Relaxed structures from a DFT study of a free-standing (-111) film of 5 cation layers cut from monoclinic (P21/c) Hf0.5Zr0.5O2; Hf and Zr in alternate planes, in-plane lattice relaxed, with areas as cut, bare

They can include metastable forms, forms that only their symmetry keeps from distorting, and reference structures, such as a clean host or a free molecule. Many lattices were held, and may come from another functional. Learned potentials proposed many of the starting structures, and made any amorphous part.

A film (10 Hf, 40 O and 10 Zr atoms), relaxed in r2SCAN+rVV10 with the lattice free:
60
Lattice="6.6316 0.0117 0 3.2046 6.5177 0 0 0 29.2" pbc="T T F"
O 8.386 4.367 7.015
O 5.495 3.506 7.446
O 0.284 0.168 7.551
O 3.362 2.29 7.823
Zr 3.512 4.435 7.875
Hf 5.333 1.561 8.182
O 7.22 6.475 8.275
Zr 2.065 0.846 8.45
Hf 7.056 4.429 8.485
O 7.246 2.303 8.963
O 5.109 5.376 9.178
O 2.363 4.45 9.522
O 5.047 1.905 10.141
O 2.345 1.143 10.535
O 6.807 4.232 10.765
Zr 7.015 2.065 11.084
O 3.386 6.511 11.139
Hf 5.319 5.616 11.314
Zr 8.739 4.975 11.507
O 4.062 4.064 11.699
Hf 3.814 2.044 11.791
O 7.239 6.398 12.073
O 1.883 2.935 12.323
O 5.733 2.101 12.673
O 5.07 6.098 13.327
O 8.972 5.266 13.721
O 3.577 1.84 13.939
Zr 7.006 6.167 14.248
O 6.808 4.121 14.309
Hf 2.104 3.253 14.509
Zr 5.528 2.575 14.68
O 0.843 1.687 14.855
Hf 3.824 6.176 14.939
O 4.035 4.001 15.246
O 5.304 0.569 15.486
O 5.738 6.218 15.846
O 1.876 3.676 16.513
O 5.761 2.887 16.887
O 3.576 5.954 17.108
Zr 3.811 3.778 17.4
O 3.593 1.743 17.475
Hf 5.526 0.86 17.673
Zr 2.308 0.213 17.87
O 7.464 5.808 18.008
Hf 7.25 3.765 18.119
O 0.801 1.6 18.423
O 5.298 4.674 18.673
O 2.558 3.908 19.051
O 5.245 1.297 19.663
O 2.525 0.431 20.015
O 7.004 3.53 20.236
Hf 5.56 4.961 20.725
Zr 7.172 1.386 20.752
Zr 2.297 4.241 21.037
O 3.649 5.824 20.989
Hf 4.079 1.353 21.281
O 4.29 3.466 21.293
O 7.293 5.668 21.655
O 2.151 2.289 21.773
O 5.837 1.424 22.185
